Relaxed structures from a DFT study of Ru(EtCp)2 adsorbed on bare anatase TiO2(101)

They can include metastable forms and reference structures, such as a clean host or a free molecule. Learned potentials proposed many of the starting structures, and made any amorphous part.

A slab (C14H18O160RuTi80), relaxed in r2SCAN+rVV10 with the first 60 atoms held:
273
Lattice="15.2732 0 0 -6.3596 12.6643 0 0 0 37" pbc="T T F"
O 1.022 1.132 5
O 8.659 1.132 5
O -1.777 3.665 5
O 5.859 3.665 5
O 3.06 6.198 5
O 10.697 6.198 5
O 0.261 8.731 5
O 7.897 8.731 5
O -2.538 11.264 5
O 5.098 11.264 5
O 3.832 1.424 5.66
O 11.469 1.424 5.66
O 1.033 3.957 5.66
O 8.669 3.957 5.66
O -1.767 6.49 5.66
O 5.87 6.49 5.66
O 3.071 9.023 5.66
O 10.707 9.023 5.66
O 0.272 11.556 5.66
O 7.908 11.556 5.66
Ti 2.092 2.314 5.878
Ti 9.729 2.314 5.878
Ti -0.707 4.847 5.878
Ti 6.929 4.847 5.878
Ti -3.506 7.38 5.878
Ti 4.13 7.38 5.878
Ti 1.331 9.913 5.878
Ti 8.968 9.913 5.878
Ti -1.468 12.445 5.878
Ti 6.168 12.445 5.878
Ti 0.23 0.257 6.408
Ti 7.866 0.257 6.408
O 6.208 1.238 6.402
O 13.845 1.238 6.402
Ti 5.067 2.79 6.408
Ti 12.704 2.79 6.408
O 3.409 3.77 6.402
O 11.046 3.77 6.402
Ti 2.268 5.323 6.408
Ti 9.905 5.323 6.408
O 0.61 6.303 6.402
O 8.247 6.303 6.402
Ti -0.531 7.856 6.408
Ti 7.105 7.856 6.408
O -2.189 8.836 6.402
O 5.447 8.836 6.402
Ti -3.331 10.389 6.408
Ti 4.306 10.389 6.408
O -4.988 11.369 6.402
O 2.648 11.369 6.402
O 1.455 1.611 7.378
O 9.092 1.611 7.378
O -1.344 4.144 7.378
O 6.293 4.144 7.378
O 3.494 6.676 7.378
O 11.13 6.676 7.378
O 0.694 9.209 7.378
O 8.331 9.209 7.378
O -2.105 11.742 7.378
O 5.532 11.742 7.378
O 4.783 2.472 8.45
O 12.418 2.473 8.448
O 1.984 5.006 8.448
O 9.619 5.005 8.448
O -0.814 7.54 8.447
O 6.819 7.539 8.449
O -3.616 10.074 8.448
O 8.859 12.605 8.448
O 4.019 10.071 8.45
O 1.219 12.602 8.455
Ti 1.118 1.235 9.321
Ti 8.747 1.229 9.322
Ti -1.682 3.766 9.32
Ti 5.954 3.768 9.322
Ti 3.156 6.302 9.322
Ti 10.789 6.302 9.32
Ti 0.357 8.837 9.319
Ti 7.99 8.835 9.321
Ti -2.442 11.368 9.321
Ti 5.19 11.366 9.322
O 2.785 0.266 9.386
O 10.417 0.264 9.386
O -0.015 2.798 9.384
O 7.62 2.796 9.386
O 4.822 5.331 9.385
O 12.458 5.33 9.384
O 2.023 7.865 9.385
O 9.657 7.864 9.384
O -0.776 10.397 9.386
O 6.858 10.397 9.385
O 5.19 0.11 9.931
O 12.825 0.112 9.921
O 2.392 2.644 9.925
O 10.027 2.643 9.924
O -0.407 5.177 9.92
O 7.229 5.176 9.923
O -3.208 7.711 9.916
O 4.429 7.71 9.928
O 1.629 10.243 9.929
O 9.265 10.244 9.922
Ti 4.047 1.662 9.99
Ti 11.68 1.661 9.986
Ti 1.247 4.195 9.987
Ti 8.885 4.191 9.986
Ti -1.555 6.724 9.981
Ti 6.086 6.726 9.988
Ti -4.353 9.26 9.985
Ti 3.285 9.259 9.992
Ti 0.484 11.791 10.005
Ti 8.12 11.794 9.986
O 0.402 0.449 10.845
O 5.24 2.982 10.847
O 12.877 2.978 10.843
O 2.442 5.514 10.845
O 10.074 5.515 10.843
O 7.276 8.048 10.845
O -0.359 8.051 10.845
O -3.155 10.579 10.846
O 4.477 10.58 10.848
O 8.036 0.445 10.852
O -1.838 6.414 11.938
O 10.639 8.944 11.947
O 3.764 1.345 11.955
O 11.398 1.343 11.952
O 0.964 3.879 11.951
O 8.597 3.877 11.952
O 5.802 6.409 11.954
O 2.995 8.946 11.958
O 0.197 11.467 11.975
O 7.836 11.479 11.951
Ti 0.119 0.133 12.809
Ti 7.745 0.122 12.818
Ti 4.957 2.664 12.815
Ti 12.593 2.66 12.809
Ti 2.159 5.198 12.81
Ti 9.787 5.199 12.808
Ti -0.637 7.74 12.795
Ti 6.989 7.734 12.811
Ti -3.437 10.267 12.806
Ti 4.19 10.265 12.813
O 6.61 1.679 12.879
O 14.247 1.68 12.875
O 3.812 4.215 12.877
O 11.445 4.213 12.861
O 8.645 6.748 12.871
O 1.015 6.752 12.871
O -1.786 9.281 12.887
O 5.846 9.282 12.876
O -4.584 11.816 12.872
O 3.047 11.814 12.88
O 1.381 1.53 13.41
O 9.017 1.528 13.415
O -1.418 4.06 13.4
O 6.219 4.059 13.417
O 3.422 6.594 13.409
O 11.052 6.595 13.405
O 0.615 9.123 13.443
O 8.254 9.13 13.405
O -2.181 11.658 13.429
O 5.455 11.661 13.415
Ti 3.047 0.56 13.478
Ti 10.681 0.561 13.479
Ti 0.25 3.093 13.475
Ti 7.887 3.086 13.478
Ti -2.558 5.616 13.452
Ti 5.089 5.622 13.48
Ti 2.288 8.153 13.486
Ti 9.919 8.158 13.467
Ti -0.517 10.687 13.527
Ti 7.121 10.693 13.476
O 11.854 1.859 14.349
O 1.423 4.386 14.348
O 9.057 4.387 14.348
O -1.378 6.909 14.328
O -4.186 9.457 14.341
O 8.294 11.987 14.348
O 4.224 1.853 14.353
O 6.258 6.921 14.352
O 3.459 9.456 14.353
O 0.66 11.987 14.367
O 2.703 0.198 15.419
O 10.347 0.189 15.424
O -0.089 2.718 15.421
O 7.55 2.718 15.424
O 12.386 5.24 15.393
O 4.749 5.252 15.425
O 1.98 7.762 15.426
O 9.577 7.793 15.41
O 6.787 10.316 15.421
O -0.864 10.33 15.477
Ti -1.646 6.623 16.322
O 5.595 0.56 16.41
O 13.229 0.566 16.392
Ti 3.939 1.538 16.397
Ti 11.57 1.546 16.394
O 2.798 3.091 16.395
O 10.433 3.098 16.397
Ti 1.139 4.072 16.394
Ti 8.776 4.078 16.389
O 0.005 5.621 16.382
O 7.634 5.63 16.396
Ti 5.977 6.607 16.396
O -2.799 8.165 16.367
O 4.839 8.161 16.398
Ti -4.447 9.145 16.366
Ti 3.179 9.143 16.392
O 2.037 10.694 16.398
O 9.663 10.694 16.389
Ti 0.37 11.664 16.411
Ti 8.01 11.673 16.391
Ti -0.73 2.019 16.918
Ti 6.918 2.015 16.925
Ti 4.115 4.545 16.924
Ti 11.758 4.561 16.905
Ti 1.321 7.074 16.927
Ti 8.955 7.091 16.913
Ti 6.151 9.615 16.921
Ti 3.35 12.15 16.922
Ti -4.296 12.15 16.911
O -0.406 7.978 17.048
Ti -1.485 9.613 17.017
O 0.327 0.374 17.148
O 12.808 2.912 17.147
O 10.015 5.449 17.116
O -3.238 10.513 17.121
O 4.413 10.506 17.146
O 7.976 0.377 17.152
O 5.172 2.904 17.151
O 2.374 5.427 17.162
O 7.213 7.973 17.151
O 3.14 0.658 17.801
O 10.782 0.669 17.803
O 0.34 3.201 17.803
O 7.985 3.205 17.801
O 5.185 5.731 17.804
O -2.439 5.753 17.758
O 2.389 8.273 17.8
O 10.045 8.259 17.79
O -0.385 10.806 17.841
O 7.219 10.801 17.801
H -2.687 7.846 18.886
H -0.652 6.176 19.335
H 0.805 7.198 19.334
C -2.106 8.485 19.537
H 11.073 6.035 19.647
H 10.799 4.285 19.812
H -3.399 10.312 19.759
C -0.065 6.877 19.933
C -2.514 9.768 20.049
C -0.883 8.102 20.202
C 10.765 5.246 20.335
H 9.721 5.418 20.607
H 1.123 5.339 20.878
C -1.536 10.189 20.995
C -0.543 9.17 21.091
C 0.483 6.173 21.169
H 12.678 4.914 21.27
H -1.545 11.119 21.54
C 11.667 5.215 21.561
H 9.958 7.667 21.574
Ru -2.49 8.34 21.672
H 0.33 9.205 21.725
H -0.335 5.788 21.777
H 1.071 6.852 21.789
C 10.813 7.607 22.23
H 11.309 4.443 22.255
C 11.741 6.516 22.3
C -4.054 8.611 23.16
C -2.552 6.865 23.283
H -4.551 9.554 23.333
H -1.718 6.249 23.583
C -2.869 8.153 23.81
H -2.313 8.684 24.568

A slab (C14H18O160RuTi80), relaxed in r2SCAN+rVV10 with the first 60 atoms held:
273
Lattice="15.2732 0 0 -6.3596 12.6643 0 0 0 37" pbc="T T F"
O 1.022 1.132 5
O 8.659 1.132 5
O -1.777 3.665 5
O 5.859 3.665 5
O 3.06 6.198 5
O 10.697 6.198 5
O 0.261 8.731 5
O 7.897 8.731 5
O -2.538 11.264 5
O 5.098 11.264 5
O 3.832 1.424 5.66
O 11.469 1.424 5.66
O 1.033 3.957 5.66
O 8.669 3.957 5.66
O -1.767 6.49 5.66
O 5.87 6.49 5.66
O 3.071 9.023 5.66
O 10.707 9.023 5.66
O 0.272 11.556 5.66
O 7.908 11.556 5.66
Ti 2.092 2.314 5.878
Ti 9.729 2.314 5.878
Ti -0.707 4.847 5.878
Ti 6.929 4.847 5.878
Ti -3.506 7.38 5.878
Ti 4.13 7.38 5.878
Ti 1.331 9.913 5.878
Ti 8.968 9.913 5.878
Ti -1.468 12.445 5.878
Ti 6.168 12.445 5.878
Ti 0.23 0.257 6.408
Ti 7.866 0.257 6.408
O 6.208 1.238 6.402
O 13.845 1.238 6.402
Ti 5.067 2.79 6.408
Ti 12.704 2.79 6.408
O 3.409 3.77 6.402
O 11.046 3.77 6.402
Ti 2.268 5.323 6.408
Ti 9.905 5.323 6.408
O 0.61 6.303 6.402
O 8.247 6.303 6.402
Ti -0.531 7.856 6.408
Ti 7.105 7.856 6.408
O -2.189 8.836 6.402
O 5.447 8.836 6.402
Ti -3.331 10.389 6.408
Ti 4.306 10.389 6.408
O -4.988 11.369 6.402
O 2.648 11.369 6.402
O 1.455 1.611 7.378
O 9.092 1.611 7.378
O -1.344 4.144 7.378
O 6.293 4.144 7.378
O 3.494 6.676 7.378
O 11.13 6.676 7.378
O 0.694 9.209 7.378
O 8.331 9.209 7.378
O -2.105 11.742 7.378
O 5.532 11.742 7.378
O 12.418 2.474 8.448
O 9.619 5.006 8.448
O -0.815 7.538 8.449
O 6.82 7.538 8.447
O -3.615 10.072 8.449
O 4.021 10.071 8.448
O 1.22 12.604 8.449
O 8.859 12.606 8.449
O 4.78 2.471 8.454
O 1.982 5.005 8.451
Ti 1.118 1.237 9.321
Ti 8.751 1.236 9.321
Ti -1.682 3.769 9.321
Ti 5.948 3.763 9.32
Ti 3.154 6.299 9.322
Ti 10.792 6.301 9.321
Ti 0.356 8.834 9.322
Ti 7.992 8.834 9.32
Ti -2.443 11.368 9.321
Ti 5.192 11.368 9.321
O 2.783 0.265 9.386
O 10.419 0.266 9.385
O -0.015 2.799 9.385
O 7.618 2.797 9.386
O 4.82 5.328 9.386
O 12.459 5.332 9.385
O 2.022 7.863 9.385
O 9.659 7.864 9.385
O -0.777 10.397 9.384
O 6.86 10.398 9.385
O 5.19 0.111 9.928
O 12.826 0.113 9.921
O 2.39 2.644 9.928
O 10.026 2.645 9.922
O -0.408 5.177 9.928
O 7.227 5.177 9.921
O -3.207 7.71 9.922
O 4.429 7.709 9.922
O 1.63 10.243 9.925
O 9.267 10.243 9.922
Ti 4.043 1.657 10.002
Ti 11.681 1.662 9.986
Ti 1.247 4.194 9.992
Ti 8.881 4.195 9.986
Ti -1.552 6.728 9.988
Ti 6.085 6.725 9.985
Ti -4.352 9.26 9.986
Ti 3.286 9.258 9.987
Ti 0.486 11.792 9.989
Ti 8.121 11.793 9.986
O 8.037 0.449 10.846
O 0.405 0.451 10.847
O 12.876 2.981 10.845
O 2.439 5.513 10.848
O 10.077 5.513 10.844
O -0.358 8.048 10.846
O 7.276 8.046 10.842
O -3.157 10.582 10.846
O 4.477 10.581 10.845
O 5.236 2.979 10.85
O 11.398 1.346 11.95
O 10.641 8.945 11.948
O 7.838 11.482 11.947
O 3.753 1.338 11.968
O 0.964 3.873 11.959
O 8.597 3.878 11.951
O -1.838 6.413 11.953
O 5.799 6.409 11.951
O 3 8.942 11.953
O 0.199 11.476 11.955
Ti 0.123 0.138 12.806
Ti 7.751 0.134 12.812
Ti 4.945 2.658 12.809
Ti 12.593 2.667 12.808
Ti 2.155 5.196 12.815
Ti 9.793 5.197 12.809
Ti -0.642 7.731 12.812
Ti 6.992 7.73 12.807
Ti -3.438 10.267 12.809
Ti 4.189 10.266 12.809
O 6.606 1.682 12.877
O 14.249 1.684 12.877
O 3.81 4.213 12.879
O 11.448 4.215 12.874
O 1.012 6.747 12.875
O 8.648 6.748 12.868
O -1.786 9.282 12.876
O 5.846 9.281 12.868
O -4.586 11.815 12.879
O 3.048 11.814 12.873
O 1.377 1.525 13.44
O 9.015 1.53 13.409
O -1.419 4.063 13.411
O 6.216 4.061 13.416
O 3.419 6.593 13.414
O 11.055 6.594 13.412
O 0.621 9.126 13.414
O 8.256 9.129 13.398
O -2.18 11.657 13.429
O 5.454 11.661 13.409
Ti 3.042 0.549 13.519
Ti 10.681 0.561 13.473
Ti 0.247 3.093 13.488
Ti 7.88 3.094 13.475
Ti -2.551 5.626 13.477
Ti 5.088 5.622 13.477
Ti 2.289 8.154 13.478
Ti 9.921 8.156 13.466
Ti -0.51 10.688 13.482
Ti 7.119 10.687 13.462
O 11.852 1.856 14.346
O 9.054 4.39 14.347
O 6.259 6.922 14.347
O -4.179 9.452 14.344
O 3.457 9.454 14.35
O 8.295 11.983 14.342
O 4.218 1.855 14.355
O 1.419 4.39 14.355
O -1.376 6.917 14.351
O 0.661 11.986 14.351
O 10.343 0.187 15.418
O -0.106 2.738 15.434
O 7.552 2.716 15.42
O 12.387 5.248 15.422
O 4.747 5.259 15.423
O 1.949 7.781 15.423
O 9.578 7.788 15.404
O -0.834 10.308 15.427
O 6.791 10.312 15.402
O 2.716 0.169 15.464
O 5.605 0.565 16.389
O 13.227 0.566 16.381
Ti 3.94 1.547 16.382
Ti 11.573 1.542 16.384
O 2.797 3.103 16.391
O 10.429 3.095 16.387
Ti 1.135 4.071 16.401
Ti 8.772 4.075 16.389
O -0.004 5.624 16.402
O 7.629 5.628 16.39
Ti -1.664 6.606 16.394
Ti 5.972 6.611 16.393
O -2.796 8.157 16.385
O 4.834 8.163 16.391
Ti -4.455 9.149 16.373
Ti 3.173 9.14 16.391
O 2.036 10.693 16.396
O 9.68 10.698 16.403
Ti 0.376 11.675 16.395
Ti 8.028 11.685 16.356
Ti -0.735 2.019 16.932
Ti 6.913 2.017 16.919
Ti 11.743 4.549 16.919
Ti 4.113 4.551 16.921
Ti 1.315 7.079 16.924
Ti 8.948 7.084 16.902
Ti -1.477 9.609 16.926
Ti 6.151 9.623 16.903
Ti 3.35 12.148 16.917
Ti -4.264 12.139 17.016
O 0.332 0.388 17.1
O 5.18 2.916 17.137
O 10.005 5.439 17.141
O 7.212 7.979 17.141
O -3.208 10.497 17.128
O 4.411 10.506 17.139
O 7.974 0.372 17.151
O 12.796 2.906 17.154
O 2.371 5.439 17.155
O -0.426 7.965 17.157
O 3.19 0.712 17.81
O 10.783 0.666 17.797
O 0.352 3.189 17.813
O 7.984 3.201 17.799
O -2.463 5.734 17.803
O 5.182 5.738 17.801
O 2.384 8.266 17.801
O 10.033 8.253 17.776
O -0.416 10.803 17.805
O 7.211 10.817 17.777
H 1.279 0.083 19.228
H 8.783 10.428 19.26
H 14.286 0.389 19.502
H 12.678 1.137 19.557
C -4.753 11.802 19.639
C 9.729 10.604 19.748
H 8.188 8.217 19.764
C 13.589 0.952 20.13
H 10.576 7.616 20.223
H 14.044 1.914 20.376
C -3.571 11.627 20.437
H -2.776 12.347 20.548
C -4.845 9.687 20.59
C 8.538 8.014 20.778
C 10.032 8.28 20.906
H 8.304 6.974 21.013
C -3.636 10.328 21.014
H 6.442 11.859 21.09
C 13.262 0.143 21.383
H 7.97 8.655 21.455
H -2.895 9.887 21.665
Ru -5.354 11.533 21.688
H 10.373 8.034 21.916
H 12.507 0.683 21.967
H 0.443 1.686 22.127
C 8.071 12.515 22.273
C 0.267 0.714 22.564
H 7.571 10.492 23.086
C 8.246 11.334 23.066
C 1.113 0.067 23.513
C 9.451 11.463 23.822
H 2.03 0.465 23.92
H 9.851 10.734 24.51

A slab (C14H18O160RuTi80), relaxed in r2SCAN+rVV10 with the first 60 atoms held:
273
Lattice="15.2732 0 0 -6.3596 12.6643 0 0 0 37" pbc="T T F"
O 1.022 1.132 5
O 8.659 1.132 5
O -1.777 3.665 5
O 5.859 3.665 5
O 3.06 6.198 5
O 10.697 6.198 5
O 0.261 8.731 5
O 7.897 8.731 5
O -2.538 11.264 5
O 5.098 11.264 5
O 3.832 1.424 5.66
O 11.469 1.424 5.66
O 1.033 3.957 5.66
O 8.669 3.957 5.66
O -1.767 6.49 5.66
O 5.87 6.49 5.66
O 3.071 9.023 5.66
O 10.707 9.023 5.66
O 0.272 11.556 5.66
O 7.908 11.556 5.66
Ti 2.092 2.314 5.878
Ti 9.729 2.314 5.878
Ti -0.707 4.847 5.878
Ti 6.929 4.847 5.878
Ti -3.506 7.38 5.878
Ti 4.13 7.38 5.878
Ti 1.331 9.913 5.878
Ti 8.968 9.913 5.878
Ti -1.468 12.445 5.878
Ti 6.168 12.445 5.878
Ti 0.23 0.257 6.408
Ti 7.866 0.257 6.408
O 6.208 1.238 6.402
O 13.845 1.238 6.402
Ti 5.067 2.79 6.408
Ti 12.704 2.79 6.408
O 3.409 3.77 6.402
O 11.046 3.77 6.402
Ti 2.268 5.323 6.408
Ti 9.905 5.323 6.408
O 0.61 6.303 6.402
O 8.247 6.303 6.402
Ti -0.531 7.856 6.408
Ti 7.105 7.856 6.408
O -2.189 8.836 6.402
O 5.447 8.836 6.402
Ti -3.331 10.389 6.408
Ti 4.306 10.389 6.408
O -4.988 11.369 6.402
O 2.648 11.369 6.402
O 1.455 1.611 7.378
O 9.092 1.611 7.378
O -1.344 4.144 7.378
O 6.293 4.144 7.378
O 3.494 6.676 7.378
O 11.13 6.676 7.378
O 0.694 9.209 7.378
O 8.331 9.209 7.378
O -2.105 11.742 7.378
O 5.532 11.742 7.378
O 4.781 2.473 8.448
O 12.419 2.472 8.45
O 1.983 5.005 8.448
O 9.621 5.006 8.449
O -0.817 7.539 8.449
O 6.822 7.54 8.447
O 4.021 10.074 8.448
O 1.222 12.605 8.448
O -3.617 10.071 8.45
O 8.856 12.602 8.455
Ti 1.11 1.229 9.322
Ti 8.755 1.235 9.321
Ti -1.682 3.768 9.322
Ti 5.955 3.766 9.32
Ti 3.152 6.302 9.32
Ti 10.792 6.302 9.322
Ti 0.353 8.836 9.322
Ti 7.994 8.837 9.319
Ti -2.447 11.367 9.322
Ti 5.195 11.368 9.321
O 2.78 0.264 9.386
O 10.421 0.266 9.385
O -0.017 2.796 9.386
O 7.622 2.798 9.384
O 4.821 5.331 9.384
O 12.458 5.332 9.385
O 2.021 7.865 9.384
O 9.659 7.865 9.385
O -0.779 10.397 9.385
O 6.86 10.397 9.386
O 5.189 0.112 9.921
O 12.827 0.111 9.931
O 2.39 2.644 9.924
O 10.028 2.644 9.925
O -0.408 5.177 9.923
O 7.229 5.177 9.92
O -3.208 7.71 9.928
O 4.428 7.711 9.917
O 1.629 10.244 9.922
O 9.266 10.243 9.929
Ti 4.044 1.662 9.986
Ti 11.684 1.663 9.99
Ti 1.248 4.191 9.987
Ti 8.884 4.195 9.987
Ti -1.551 6.726 9.988
Ti 6.081 6.725 9.982
Ti -4.351 9.259 9.992
Ti 3.283 9.26 9.985
Ti 0.484 11.794 9.986
Ti 8.121 11.791 10.005
O 8.038 0.449 10.844
O 5.24 2.978 10.843
O 12.877 2.982 10.847
O 2.437 5.515 10.843
O 10.078 5.514 10.845
O -0.361 8.049 10.845
O 7.278 8.052 10.845
O -3.159 10.581 10.847
O 4.482 10.579 10.846
O 0.399 0.446 10.852
O 5.798 6.414 11.938
O 3.002 8.945 11.946
O 3.761 1.343 11.953
O 11.4 1.345 11.955
O 0.96 3.877 11.952
O 8.601 3.88 11.952
O -1.835 6.409 11.954
O 10.632 8.947 11.958
O 0.199 11.479 11.951
O 7.833 11.468 11.975
Ti 0.108 0.122 12.818
Ti 7.755 0.133 12.809
Ti 4.956 2.661 12.809
Ti 12.594 2.665 12.815
Ti 2.15 5.2 12.809
Ti 9.796 5.199 12.81
Ti -0.648 7.734 12.811
Ti 7 7.74 12.795
Ti -3.447 10.266 12.813
Ti 4.199 10.268 12.805
O 6.61 1.681 12.875
O 14.247 1.68 12.879
O 3.808 4.214 12.861
O 11.449 4.215 12.877
O 1.008 6.749 12.871
O 8.651 6.752 12.871
O -1.791 9.282 12.876
O 5.85 9.281 12.887
O -4.59 11.814 12.88
O 3.053 11.817 12.871
O 1.38 1.528 13.416
O 9.017 1.53 13.41
O -1.418 4.06 13.417
O 6.219 4.06 13.401
O 3.416 6.595 13.405
O 11.059 6.594 13.409
O 0.617 9.13 13.405
O 8.251 9.123 13.443
O -2.182 11.662 13.415
O 5.455 11.658 13.429
Ti 3.044 0.561 13.479
Ti 10.684 0.561 13.478
Ti 0.251 3.087 13.478
Ti 7.886 3.094 13.475
Ti -2.548 5.623 13.48
Ti 5.078 5.617 13.452
Ti 2.282 8.159 13.466
Ti 9.925 8.154 13.486
Ti -0.516 10.694 13.476
Ti 7.12 10.687 13.527
O 4.217 1.859 14.349
O 1.421 4.388 14.348
O 9.06 4.386 14.348
O 6.258 6.909 14.328
O 3.451 9.457 14.34
O 0.658 11.988 14.348
O 11.861 1.854 14.353
O -1.379 6.922 14.352
O -4.177 9.457 14.353
O 8.296 11.988 14.367
O 2.71 0.19 15.424
O 10.339 0.199 15.419
O -0.087 2.718 15.424
O 7.548 2.719 15.421
O 4.749 5.241 15.393
O 12.385 5.252 15.425
O 1.94 7.794 15.41
O 9.617 7.763 15.426
O -0.85 10.316 15.421
O 6.773 10.331 15.477
Ti 5.991 6.624 16.322
O 5.592 0.567 16.392
O 13.232 0.561 16.41
Ti 3.933 1.547 16.394
Ti 11.575 1.538 16.397
O 2.796 3.099 16.397
O 10.435 3.091 16.395
Ti 1.14 4.079 16.389
Ti 8.776 4.073 16.394
O -0.002 5.631 16.397
O 7.642 5.622 16.382
Ti -1.66 6.608 16.396
O -2.797 8.161 16.398
O 4.837 8.166 16.366
Ti -4.458 9.143 16.392
Ti 3.189 9.146 16.365
O 2.026 10.695 16.389
O 9.674 10.694 16.398
Ti 0.373 11.674 16.391
Ti 8.007 11.664 16.411
Ti -0.719 2.016 16.925
Ti 6.906 2.019 16.919
Ti 11.752 4.545 16.924
Ti 4.122 4.563 16.906
Ti 1.319 7.092 16.913
Ti 8.958 7.074 16.927
Ti -1.486 9.616 16.921
Ti -4.287 12.151 16.923
Ti 3.34 12.151 16.91
O 7.23 7.978 17.049
Ti 6.151 9.614 17.017
O 7.963 0.375 17.148
O 5.171 2.913 17.147
O 2.379 5.45 17.117
O -3.224 10.507 17.146
O 4.399 10.515 17.119
O 0.339 0.378 17.152
O 12.809 2.905 17.151
O 10.011 5.428 17.163
O -0.423 7.974 17.151
O 3.145 0.67 17.803
O 10.776 0.659 17.801
O 0.348 3.206 17.801
O 7.977 3.202 17.803
O -2.452 5.731 17.804
O 5.199 5.754 17.759
O 2.409 8.26 17.789
O 10.026 8.274 17.8
O -0.418 10.801 17.801
O 7.251 10.807 17.841
H 4.943 7.858 18.881
H 6.974 6.189 19.349
H 8.426 7.216 19.332
C 5.52 8.499 19.534
H 3.44 6.018 19.639
H 3.2 4.263 19.803
H 4.219 10.32 19.754
C 7.562 6.895 19.939
C 5.104 9.779 20.047
C 6.74 8.119 20.206
C 3.146 5.224 20.327
H 2.098 5.374 20.596
H 8.758 5.365 20.887
C 6.075 10.201 20.999
C 7.072 9.185 21.099
C 8.121 6.203 21.176
H 5.063 4.925 21.265
H 2.309 7.642 21.54
H 6.06 11.13 21.547
C 4.046 5.209 21.555
Ru 5.125 8.348 21.667
H 7.941 9.222 21.738
H 7.309 5.823 21.796
H 8.716 6.886 21.784
H 3.7 4.434 22.249
C 3.157 7.594 22.205
C 4.097 6.515 22.29
C 3.542 8.606 23.136
C 5.063 6.878 23.282
H 3.032 9.543 23.3
H 5.901 6.274 23.593
C 4.725 8.165 23.801
H 5.266 8.704 24.563
